Relaxed structures: amorphous As50Sn15Sb5Te30

A learned potential made each cell by melting and quenching, and DFT then relaxed it at 0 K.

A cell of the glass, with its volume free (As49Sb5Sn15Te29), relaxed in r2SCAN+rVV10:
98
Lattice="14.2961 0 0 0 14.2961 0 0 0 14.2961" pbc="T T T"
Sn 0.793 1.259 0.249
As 13.367 8.977 0.541
Te 3.045 3.933 0.686
As 10.221 9.336 0.7
Te 12.35 2.703 0.879
Te 7.85 9.991 1.539
Te 9.255 5.221 1.635
Te 13.922 13.236 1.648
Sb 1.521 9.014 1.655
Sb 6.642 4.134 1.785
Sn 12.434 6.076 2.083
Te 5.479 6.69 2.112
Sn 4.539 11.983 2.07
Te 3.686 0.463 2.197
As 12.003 10.225 2.202
Te 7.864 0.459 2.684
Te 10.461 13.65 2.726
Te 0.912 6.358 2.959
Sn 7.95 7.579 3.524
As 0.921 3.071 3.614
Te 11.47 8.281 3.9
Te 0.693 10.593 3.898
As 6.485 12.851 3.917
As 8.319 11.232 4.211
Te 11.644 4.024 4.254
As 6.442 3.368 4.391
As 3.274 3.411 4.475
Te 0.491 0.621 4.72
Sb 3.496 10.117 4.736
As 8.457 2.012 4.781
Sn 11.998 13.149 5.344
As 3.446 5.807 5.426
As 13.992 4.131 5.521
As 7.148 5.435 5.483
Sn 14.112 8.221 5.479
Te 6.657 9.589 5.512
As 10.615 5.991 5.75
As 3.572 12.603 5.752
Te 9.224 12.683 6.425
Sn 7.108 0.429 6.638
As 2.846 2.67 6.785
As 14.094 1.987 6.922
Te 12.444 10.422 6.875
As 8.932 4.687 7.021
Te 11.623 1.166 7.09
As 5.281 5.536 7.079
As 1.942 4.974 7.219
Te 2.682 8.821 7.207
As 12.45 5.973 7.366
As 9.475 8.385 7.45
As 5.143 3.063 7.523
As 1.633 12.676 7.471
As 4.961 11.812 7.647
Sn 8.128 10.612 8.496
As 4.784 14.053 8.642
As 8.31 6.488 8.675
As 11.588 8.057 8.66
As 2.881 10.924 8.79
Te 8.308 2.051 8.931
As 11.539 4.164 9.036
Sn 13.344 12.103 9.076
As 2.819 5.23 9.539
As 2.516 13.742 9.631
As 13.905 4.151 9.816
Te 10.377 12.384 9.84
As 4.459 3.325 9.886
As 10.415 6.218 9.952
As 4.394 7.072 10.113
Sn 10.679 1.076 10.358
As 2.497 1.828 10.465
As 6.25 13.528 10.546
Te 13.723 9.841 10.878
As 13.804 6.332 11.015
Sn 6.676 1.81 11.313
As 2.566 8.364 11.256
Te 7.61 9.338 11.251
Sn 10.683 9.515 11.308
Te 13.619 0.414 11.846
As 14.005 3.036 11.984
As 4.44 12.761 12.004
Sn 8.363 12.121 12.085
As 10.223 6.949 12.316
Te 6.974 4.777 12.445
As 4.828 6.241 12.414
As 3.049 0.546 12.544
As 2.831 4.72 12.494
As 11.732 3.595 12.749
As 1.339 6.712 12.673
Te 8.992 0.784 12.852
As 12.357 5.951 13.06
Te 3.99 9.162 13.305
Sb 13.578 11.263 13.394
As 10.636 11.202 13.468
Te 2.286 11.365 14.024
Sn 7.817 7.132 14.096
Te 6.123 12.855 14.071
Sb 4.835 1.788 14.177
Sn 11.615 14.237 14.285

A cell of the glass, with its volume free (As51Sb5Sn15Te31), relaxed in r2SCAN+rVV10:
102
Lattice="14.4812 0 0 0 14.4812 0 0 0 14.4812" pbc="T T T"
Sn 8.018 2.541 0.133
As 8.493 10.472 0.095
Te 5.489 4.069 0.208
Te 5.241 11.756 0.229
As 0.529 6.542 0.773
Te 1.691 9.853 0.762
Sb 2.362 1.332 0.919
As 2.858 5.802 1.121
As 2.187 13.082 1.349
Sb 13.998 1.213 1.401
Te 9.476 12.569 1.413
Te 9.363 4.757 1.733
Te 11.489 8.696 1.79
As 3.838 7.892 2.035
As 14.239 13.019 1.989
As 7.168 1.128 2.572
Te 6.099 6.626 2.741
Te 10.746 1.066 2.82
As 2.532 4.159 2.959
As 7.438 13.175 2.982
Sn 12.361 3.618 3.066
Te 13.942 6.409 3.22
Sn 9.911 7.029 3.41
As 4.919 3.771 3.69
Sn 13.51 9.849 3.775
Te 5.734 10.527 3.902
As 4.11 13.817 3.973
As 5.475 1.335 4.357
As 8.755 1.739 4.382
Te 2.867 8.189 4.47
Te 11.405 11.683 4.632
Te 2.219 0.994 4.885
Sb 1.636 5.694 4.944
As 6.3 8.226 4.926
Te 13.006 0.244 5.004
As 10.77 5.018 5.004
As 8.924 13.786 4.951
As 14.077 2.707 5.208
As 8.708 8.62 5.195
Te 1.375 11.502 5.409
As 8.417 4.735 5.738
Te 4.512 4.33 6.239
Sb 4.728 12.307 6.156
Te 12.899 8.247 6.359
As 0.751 13.878 6.377
Sn 10.747 1.06 6.823
Te 7.344 13.108 6.948
As 8.719 6.897 6.955
As 12.13 11.671 7.159
Sn 6.191 2.094 7.314
As 13.5 3.695 7.432
Sb 11.438 5.723 7.533
Sn 6.018 7.067 7.64
As 10.915 9.57 7.577
Sn 0.365 10.244 7.931
Te 2.301 7.837 7.973
Te 4.031 0.26 8.097
Te 9.436 3.609 8.287
As 12.723 1.646 8.589
As 1.196 4.204 8.694
Te 10.565 13.252 8.686
Te 5.962 9.745 8.824
Sn 1.016 14.433 9.299
Te 2.401 11.892 9.423
As 0.579 6.496 9.515
Te 5.022 3.654 9.81
Sn 7.412 5.361 9.841
As 11.662 9.345 9.948
As 3.727 9.045 9.975
Sn 5.215 13.005 10.18
As 11.216 2.492 10.344
As 10.86 7.002 10.391
Te 13.097 12.45 10.454
Te 7.658 0.28 10.662
As 0.378 3.1 10.774
As 12.718 4.381 10.765
As 9.516 10.254 10.913
As 4.278 6.877 11.109
As 8.745 7.91 11.371
Te 0.356 10.208 11.493
As 1.816 6.701 11.671
Sn 6.111 2.44 12.112
As 4.258 0.342 12.152
Te 8.854 4.426 12.186
As 1.761 4.329 12.448
As 12.269 7.177 12.457
Sn 3.168 10.593 12.632
As 1.903 0.782 12.769
As 7.078 11.476 12.809
Sn 11.501 13.328 12.786
As 12.208 4.807 13.152
As 10.535 10.224 13.215
As 7.778 13.888 13.172
Te 12.826 1.369 13.304
Te 5.025 8.139 13.285
As 1.581 12.882 13.418
As 10.119 7.794 13.55
As 13.868 9.929 14.005
As 14.446 4.34 14.158
As 13.721 12.377 14.154
As 5.496 14.38 14.218
Sn 7.535 6.229 14.259

A cell of the glass, with its volume free (As49Sb5Sn15Te29), relaxed in r2SCAN+rVV10:
98
Lattice="14.1853 0 0 0 14.1853 0 0 0 14.1853" pbc="T T T"
As 7.111 0.15 0.037
Te 7.671 4.105 0.186
Te 2.068 7.411 0.151
As 12.59 12.624 0.285
Te 10.713 1.387 0.548
Te 12.993 8.527 0.533
As 10.379 11.564 0.676
Te 11.706 5.316 0.95
Te 6.728 8.238 0.88
As 13.73 3.66 1.042
Sb 1.965 13.618 1.225
Sb 5.756 1.973 1.477
Sn 3.83 9.393 1.577
Sn 5.76 5.685 2.118
Sn 8.891 13.789 2.118
As 13.231 1.508 2.298
Sn 9.698 3.656 2.274
Te 1.102 11.016 2.33
Te 4.553 13.559 2.277
As 2.586 3.062 2.581
As 9.559 7.731 2.668
As 0.713 4.645 2.942
As 11.259 10.846 2.879
Te 7.181 11.287 3.032
Sn 0.888 7.483 3.109
As 1.302 1.037 3.349
Te 3.809 7.392 3.823
As 11.077 13.155 3.788
Te 7.52 1.711 3.852
As 9.238 9.886 3.973
Te 8.002 6.122 4.058
As 11.939 2.407 4.191
Te 11.754 7.128 4.202
Te 3.938 3.669 4.747
Te 3.678 11.358 4.788
As 13.586 4.153 4.997
As 5.93 13.974 5.036
Sn 5.864 9.369 5.399
As 9.499 12.502 5.587
Sb 13.342 12.61 5.603
As 4.026 1.203 5.765
As 13.039 1.043 6.017
As 0.933 2.449 6.035
Te 0.932 6.72 6.234
As 2.224 9.184 6.206
As 11.18 8.62 6.322
Sn 2.146 13.012 6.635
As 9.029 0.593 6.709
Te 10.48 4.459 6.735
As 6.949 3.731 6.854
Sn 9.044 6.975 7.104
As 11.3 11.961 7.241
As 6.741 14.109 7.448
Te 4.247 7.975 7.488
Te 7.371 10.85 7.594
As 5.396 2.022 7.78
As 0.695 10.468 7.752
Sn 13.352 8.089 7.968
As 12.04 1.633 8.182
As 8.835 3.107 8.383
Te 0.935 3.664 8.394
As 6.447 5.591 8.45
As 10.506 13.945 8.52
As 3.739 11.858 8.638
Sn 12.45 5.212 8.909
As 14.057 0.842 9.342
Sn 9.868 9.771 9.331
As 5.684 8.584 9.727
As 2.138 10.289 9.759
As 5.876 11.069 9.764
As 13.43 12.589 9.849
Te 10.057 6.789 9.984
As 2.944 13.769 9.965
As 8.179 4.838 10.137
Sn 4.938 4.123 10.245
As 2.294 6.463 10.286
Te 6.798 1.993 10.607
Te 0.109 7.854 10.836
As 2.662 2.854 10.963
Te 11.551 3.526 11.133
As 1.318 12.229 11.156
Te 11.897 10.211 11.411
As 3.928 8.015 11.46
Te 7.873 9.631 11.538
As 13.409 1.736 11.586
Te 9.318 13.309 11.718
Sb 4.903 13.79 11.829
Sn 12.112 13.541 11.988
As 1.756 4.828 12.134
As 5.232 6.048 12.185
As 8.73 1.497 12.836
Sn 7.867 6.749 12.841
Te 4.152 11.304 13.136
Te 3.477 1.667 13.234
Sb 10.462 9.148 13.583
As 3.572 5.271 13.865
As 0.022 10.764 14.037
Sn 6.962 11.25 14.047

A cell of the glass, with its volume free (As51Sb5Sn15Te31), relaxed in r2SCAN+rVV10:
102
Lattice="14.4646 0 0 0 14.4646 0 0 0 14.4646" pbc="T T T"
As 8.792 0.735 0.217
Sn 8.773 12.29 0.212
Sn 4.181 13.944 0.436
As 1.55 4.833 0.513
Sb 11.469 0.672 0.645
As 8.884 8.807 0.679
Te 5.522 4.673 0.855
Te 1.973 9.185 1.04
Te 13.439 11.52 1.001
As 2.093 2.492 1.238
As 5.081 11.39 1.269
Sn 7.925 2.999 1.886
As 0.061 0.13 2.153
As 8.169 7.008 2.194
Sn 4.58 8.779 2.234
Te 11.759 2.946 2.423
As 2.316 13.558 2.417
Sn 0.418 7.119 2.478
Sb 11.281 12.812 2.451
Te 5.717 1.171 2.618
As 4.098 3.289 2.598
Sb 11.216 8.845 2.691
Te 7.224 11.898 2.654
As 10.369 6.352 3.196
As 0.901 2.112 3.424
Sn 1.241 11.032 3.4
Te 2.975 6.351 3.873
As 13.51 13.284 4.022
As 7.672 8.407 4.209
As 2.794 0.641 4.293
Te 13.54 8.869 4.464
As 9.606 10 4.472
Te 8.926 14.462 4.529
Sn 11.141 1.682 4.778
Te 3.747 9.792 4.865
As 5.353 4.705 5
As 9.115 6.678 5.343
Te 13.363 4.536 5.404
Sb 4.873 12.299 5.572
As 13.198 0.456 5.842
As 7.449 3.607 5.944
Te 1.594 5.254 6.046
Te 1.649 13.434 6.026
As 7.381 11.411 6.06
As 10.464 8.517 6.303
As 3.782 3.191 6.372
As 1.051 8.539 6.617
Te 6.027 1.474 6.673
Te 10.264 3.4 6.879
As 5.348 6.341 6.876
As 9.478 14.339 7.132
As 6.765 9.335 7.161
Te 11.81 13.05 7.181
As 12.17 5.77 7.424
As 0.213 10.698 7.669
As 7.364 5.193 7.892
As 3.921 11.605 7.995
As 7.933 12.644 8.082
As 3.857 4.818 8.247
As 13.975 7.382 8.187
As 8.945 8.861 8.226
As 4.118 14.016 8.599
As 2.671 8.43 8.727
As 12.154 3.67 8.821
Te 1.643 2.563 8.869
As 9.719 11.107 8.855
As 12.952 9.491 9.094
As 5.794 10.478 9.219
Sn 7.469 1.481 9.292
As 5.908 3.775 9.328
Sb 1.597 14.287 9.503
As 1.734 10.528 9.673
Sn 12.672 0.374 9.814
As 5.009 8.181 9.893
As 1.095 7.067 10.074
As 10.163 4.379 10.225
Te 11.37 6.627 10.708
Te 13.464 12.28 10.846
Te 5.523 14.367 10.815
Te 9.927 14.154 10.92
As 0.052 9.182 11.034
Sn 0.162 3.864 11.129
Sn 8.542 11.021 11.29
Te 7.692 8.181 11.468
Te 6.433 4.731 11.64
Sn 4.243 11.401 11.645
As 2.191 0.47 12.055
Te 3.669 8.55 12.138
Te 11.153 9.984 12.197
As 8.754 1.596 12.333
As 10.708 3.145 12.379
Te 14.19 1.327 12.567
Te 2.698 4.505 12.567
Sn 4.995 2.683 13.189
Te 2.03 12.522 13.224
Sn 11.881 12.579 13.234
Sn 10.362 7.425 13.333
As 6.314 11.262 13.584
As 6.587 8.791 13.767
Te 9.482 4.729 14.089
Te 13.483 4.571 14.236
Te 13.131 7.356 14.324

A cell of the glass, with its volume free (As49Sb5Sn15Te29), relaxed in r2SCAN+rVV10:
98
Lattice="14.3394 0 0 0 14.3394 0 0 0 14.3394" pbc="T T T"
As 9.623 1.762 0.088
Sn 3.035 2.926 0.177
Te 4.802 5.554 0.189
Te 9.438 8.695 0.54
As 11.902 2.566 0.706
Sn 12.284 6.964 0.73
Te 11.174 12.488 0.675
Te 5.724 1.853 0.798
As 5.833 10.747 0.777
Te 0.431 5.269 1.013
As 8.618 3.849 1.133
As 10.957 4.655 1.548
As 1.92 11.468 1.537
As 7.002 12.736 1.696
As 2.992 9.15 1.9
As 0.644 8.448 2.285
As 9.581 0.645 2.391
Sn 9.871 10.755 2.431
Sb 4.709 14.055 2.355
Te 1.723 1.699 2.689
Sn 4.228 6.524 2.808
Te 6.881 7.683 2.839
As 14.224 10.738 2.814
Te 12.157 1.037 3.043
As 0.079 3.792 3.158
As 8.555 2.656 3.351
Te 11.514 7.333 3.598
As 7.697 11.544 3.729
Te 5.492 4.08 3.787
Sn 10.963 3.773 4.226
As 3.753 9.713 4.24
As 2.989 12.037 4.254
As 11.471 9.852 4.365
As 1.593 5.197 4.582
As 0.489 7.498 4.557
Sn 8.666 13.815 4.952
As 0.815 11.124 5.103
Te 5.444 0.463 5.157
Sn 3.231 2.644 5.195
Sb 6.281 9.032 5.187
Te 11.56 13.158 5.34
Te 8.82 5.695 5.57
As 1.993 9.005 5.802
As 9.54 9.345 5.915
As 6.312 4.929 6.128
As 4.915 6.959 6.369
Te 0.216 2.113 6.531
As 0.116 4.698 6.509
Sb 3.502 13.157 6.623
As 11.388 2.246 6.764
As 8.818 2.066 6.895
Sb 11.219 7.613 7.142
Te 13.104 9.8 7.51
As 10.01 11.081 7.638
Te 7.887 12.76 7.738
As 11.718 14.283 7.748
As 3.715 4.038 7.87
Te 4.674 11.011 7.976
As 1.817 5.636 8.065
Sb 8.844 4.423 8.237
As 11.466 3.907 8.588
As 9.404 0.451 8.668
Te 6.003 7.674 8.66
Te 1.092 13.105 8.728
Te 5.073 0.817 9.125
As 2.882 2.283 9.458
As 8.743 9.985 9.514
As 0.513 4.527 9.835
Te 10.092 7.715 9.773
Te 1.644 8.677 9.809
Sn 5.171 5.183 9.882
As 13.113 6.283 10.128
Sn 12.681 10.017 10.257
Sn 3.587 12.708 10.258
Te 13.36 1.26 10.644
As 0.195 11.843 10.84
Sn 10.682 2.496 10.852
As 3.212 6.904 11.033
Te 10.297 11.537 11.056
Te 7.435 3.868 11.173
As 3.631 3.537 11.502
As 14.115 8.08 11.528
As 6.112 12.085 11.74
As 1.759 5.087 11.846
Sn 5.915 1.502 12.004
As 13.057 13.445 12.062
Te 7.98 13.851 12.088
Te 11.953 5.053 12.19
Te 6.543 8.251 12.254
As 3.092 10.878 12.41
Te 2.446 0.458 12.566
Sn 14.037 3.109 13.245
As 7.45 10.468 13.254
Sn 3.889 8.106 13.369
Sn 11.584 10.105 13.496
As 0.958 11.172 13.594
As 4.569 12.375 13.704
As 0.498 13.642 13.838

A cell of the glass, with its volume free (As51Sb5Sn15Te31), relaxed in r2SCAN+rVV10:
102
Lattice="14.4944 0 0 0 14.4944 0 0 0 14.4944" pbc="T T T"
Te 11.995 9.473 0.07
Sn 14.351 11.213 0.078
As 7.55 0.609 0.522
As 4.247 14.318 0.571
Sn 12.941 6.708 0.695
Sn 3.138 5.448 0.901
As 8.777 5.821 1.009
Te 5.811 11.574 1.18
Sn 8.58 12.542 1.214
As 5.26 7.358 1.563
Te 1.232 7.715 1.559
Sn 2.886 10.284 1.64
Te 8.832 9.23 2.304
Te 9.874 2.955 2.526
Te 13.462 13.724 2.476
As 6.616 1.655 2.618
Sn 1.337 2.553 2.58
As 7.452 7.055 2.669
As 10.08 0.358 2.762
As 13.498 4.038 2.88
Sn 12.758 10.124 3.013
Te 4.212 0.559 3.1
As 4.543 8.814 3.362
As 6.368 10.511 3.499
As 1.367 13.615 3.549
Te 11.597 7.372 3.585
Te 3.151 4.614 3.752
As 1.924 11.269 4.006
Te 7.817 14.241 4.009
As 13.775 5.981 4.363
Sn 1.951 7.252 4.501
Sb 6.532 4.665 4.631
Te 10.492 11.483 4.574
Sb 4.34 11.927 4.927
Sn 11.799 14.267 4.897
As 13.253 2.658 4.954
As 1.135 2.064 5.557
Te 9.177 4.46 5.674
As 0.432 14.178 5.802
Te 7.341 8.482 6.017
Te 13.996 9.344 5.966
Te 5.718 2.326 6.223
As 12.724 4.695 6.24
As 5.635 6.508 6.404
Sn 8.817 1.566 6.812
Te 4.111 9.81 6.817
Sb 11.545 10.364 7.003
Sn 4.711 14.034 7.196
As 1.48 6.197 7.351
As 9.56 7.848 7.406
As 1.961 13.129 7.452
Sn 1.491 10.304 7.748
Te 7.319 12.58 7.742
As 12.592 12.693 7.783
As 1.306 2.609 7.945
As 8.81 5.575 8.044
Te 11.859 2.117 8.123
As 3.055 4.415 8.062
As 14.265 4.578 8.173
As 6.503 5.874 8.589
Te 12.179 6.843 8.993
Sn 5.673 3.297 9.054
As 6.783 10.236 9.072
Sb 1.283 7.916 9.416
As 14.118 11.65 9.449
Te 8.34 2.186 9.627
Te 9.149 9.207 9.675
As 10.994 13.105 9.661
As 1.016 13.685 9.702
Sn 10.662 4.32 9.86
Te 4.026 8.133 10.035
Te 4.381 0.303 10.169
As 12.429 0.541 10.212
As 3.114 12.472 10.392
Te 2.161 4.409 10.566
Sn 7.224 13.748 10.585
As 12.257 11.513 11.15
As 12.007 7.71 11.486
Te 6.425 11.027 11.546
Te 4.505 4.663 11.982
As 10.893 1.27 12.059
Te 12.581 3.357 12.166
As 10.15 6.116 12.248
Te 1.461 10.147 12.347
Te 14.089 6.539 12.45
As 13.509 13.037 12.63
Sb 3.322 7.386 12.671
As 2.369 1.532 12.779
As 6.884 6.845 12.809
As 3.135 12.158 12.826
As 7.846 3.451 12.901
Te 9.587 12.549 12.934
As 6.376 1.404 13.001
As 11.59 14.079 13.769
As 11.093 4.649 13.928
As 9.017 7.692 13.865
As 5.461 8.584 13.881
As 4.334 2.154 14.186
Te 1.016 3.325 14.244
As 1.932 13.98 14.179
As 9.446 2.276 14.429
As 6.701 4.939 14.463
